Relaxed structures from a DFT study of C at the coincidence interface of Mo(110) with N-terminated TiN(111)

They can include metastable forms and reference structures, such as a clean host or a free molecule. Learned potentials proposed many of the starting structures, and made any amorphous part.

A slab (CMo83N52Ti39), relaxed in r2SCAN with the first 40 atoms held:
175
Lattice="7.2762 2.5725 0 -1.819 12.8626 0 0 0 32.88" pbc="T T F"
Ti 1.447 0.794 12.41
Ti 2.827 3.326 12.444
Ti 5.783 3.336 12.438
Ti 1.125 11.125 12.406
Ti 4.052 11.103 12.439
Ti 2.544 13.684 12.387
Ti 5.472 13.695 12.376
Ti -0.108 3.313 12.483
Ti 4.223 5.902 12.506
Ti -0.28 8.522 12.495
Ti 5.615 8.504 12.55
Ti 1.272 5.947 12.568
Ti 2.655 8.497 12.605
N 1.364 2.379 13.618
N 4.292 2.438 13.577
N 1.12 12.862 13.637
N 5.439 15.36 13.578
N 2.763 4.922 13.72
N 5.657 4.893 13.733
N -0.326 10.363 13.742
N 4.077 12.933 13.737
N -0.099 4.889 13.768
N 4.308 7.502 13.803
N 2.532 10.395 13.789
N 5.403 10.395 13.829
N 1.118 7.726 13.937
Mo 1.327 3.854 15.044
Mo 4.039 3.883 15.068
Mo 5.771 6.43 15.09
Mo 2.882 6.502 15.072
Mo 1.113 11.383 15.127
Mo 5.624 13.909 15.115
Mo 2.06 1.147 15.241
Mo 6.667 3.719 15.226
Mo -0.511 8.806 15.199
Mo 3.935 11.397 15.161
Mo 2.918 13.994 15.183
Mo 0.17 6.25 15.302
Mo 4.79 8.903 15.285
Mo 2.164 9.014 15.379
N 1.363 2.516 6.519
N 4.303 2.508 6.507
N 5.698 5.094 6.538
N -0.303 10.194 6.533
N 1.09 12.778 6.503
N 4.033 12.771 6.515
N 5.425 15.36 6.5
N -0.176 5.085 6.577
N 2.76 5.092 6.558
N 1.23 7.635 6.588
N 4.165 7.645 6.587
N 2.636 10.193 6.556
N 5.572 10.198 6.574
Ti -0.105 1.63 7.283
Ti 2.834 1.625 7.273
Ti 1.299 4.21 7.331
Ti 4.235 4.208 7.304
Ti -0.384 11.911 7.28
Ti 2.557 11.912 7.297
Ti 5.499 11.915 7.322
Ti 3.952 14.485 7.273
Ti -0.235 6.781 7.385
Ti 2.702 6.784 7.379
Ti 5.639 6.787 7.36
Ti 1.163 9.346 7.35
Ti 4.104 9.349 7.372
N 1.431 0.797 8.808
N 2.82 3.378 8.849
N 5.766 3.375 8.823
N 1.158 11.055 8.845
N 2.554 13.647 8.806
N 5.497 13.635 8.82
N -0.118 3.372 8.877
N 1.287 5.933 8.917
N 4.218 5.938 8.901
N -0.246 8.485 8.899
N 2.691 8.492 8.92
N 5.625 8.498 8.921
N 4.093 11.053 8.874
Ti 1.372 2.464 9.946
Ti 5.439 15.339 9.949
Ti 4.321 2.474 9.951
Ti 5.705 5.049 9.969
Ti 2.761 5.056 10.002
Ti -0.304 10.201 9.984
Ti 2.642 10.196 10.018
Ti 5.59 10.205 10.05
Ti 1.105 12.768 9.954
Ti 4.034 12.773 9.965
Ti -0.167 5.066 10.06
Ti 1.248 7.634 10.095
Ti 4.176 7.643 10.088
N -0.066 1.634 11.197
N 2.874 1.64 11.173
N 4.272 4.204 11.227
N -0.345 11.934 11.176
N 2.589 11.936 11.207
N 5.525 11.935 11.242
N 3.993 14.505 11.169
N 1.328 4.204 11.272
N -0.211 6.778 11.333
N 2.728 6.773 11.337
N 5.67 6.769 11.3
N 1.194 9.359 11.295
N 4.12 9.353 11.33
Mo 2.982 2.507 17.34
Mo 5.729 2.486 17.341
Mo 0.258 2.51 17.375
Mo 2.099 5.074 17.386
Mo 4.807 5.09 17.381
Mo -0.622 12.753 17.378
Mo 2.094 12.761 17.408
Mo 4.816 12.763 17.42
Mo -0.646 5.048 17.469
Mo 1.177 7.626 17.494
Mo 3.908 7.62 17.48
Mo 0.252 10.207 17.453
Mo 2.998 10.232 17.521
Mo 5.721 10.216 17.49
Mo 2.084 1.206 19.62
Mo 1.198 3.767 19.635
Mo 3.925 3.77 19.621
Mo 6.642 3.774 19.614
Mo 5.735 6.337 19.65
Mo 2.982 14.066 19.644
Mo 0.275 6.339 19.678
Mo 3.004 6.341 19.66
Mo -0.658 8.925 19.683
Mo 2.075 8.925 19.696
Mo 4.818 8.918 19.697
Mo -1.577 11.499 19.656
Mo 1.149 11.504 19.673
Mo 3.888 11.503 19.676
Mo 0.263 2.485 21.851
Mo 2.99 2.489 21.869
Mo 5.713 2.473 21.889
Mo -0.634 5.056 21.881
Mo 2.093 5.051 21.874
Mo 4.812 5.055 21.857
Mo 1.184 7.629 21.893
Mo 3.909 7.627 21.885
Mo 0.258 10.218 21.903
Mo 3.004 10.216 21.888
Mo 5.724 10.215 21.9
Mo -0.658 12.776 21.879
Mo 2.076 12.797 21.883
Mo 4.809 12.795 21.91
Mo 6.581 3.799 24.039
Mo 2.056 1.199 24.084
Mo 1.169 3.769 24.124
Mo 3.887 3.756 24.121
Mo 0.275 6.341 24.133
Mo 2.996 6.333 24.132
Mo 5.723 6.355 24.121
Mo -0.628 8.912 24.127
Mo 2.1 8.917 24.137
Mo 4.821 8.914 24.12
Mo 1.215 11.48 24.075
Mo -1.516 11.52 24.238
Mo 3.906 11.531 24.16
Mo 2.987 14.07 24.169
C 0.513 0.351 25.694
Mo 0.313 2.418 26.211
Mo 5.765 2.493 26.221
Mo 3.03 2.555 26.243
Mo 4.836 5.069 26.231
Mo 0.265 10.089 26.245
Mo 3.006 10.174 26.231
Mo 5.69 10.168 26.25
Mo 2.085 5.042 26.265
Mo -0.644 5.055 26.259
Mo 1.173 7.617 26.268
Mo 3.894 7.624 26.261
Mo 0.566 12.734 26.3
Mo 4.828 12.692 26.261
